Relaxed crystal structures

Fe2As (P4/nmm), relaxed in PBE:
{"group": "P4/nmm", "origin": 1, "cell": {"a": 3.626, "c": 5.846}, "sites": [["Fe", "2a", 0, 0, 0], ["Fe", "2c", 0, 0.5, 0.3267], ["As", "2c", 0, 0.5, 0.7338]]}
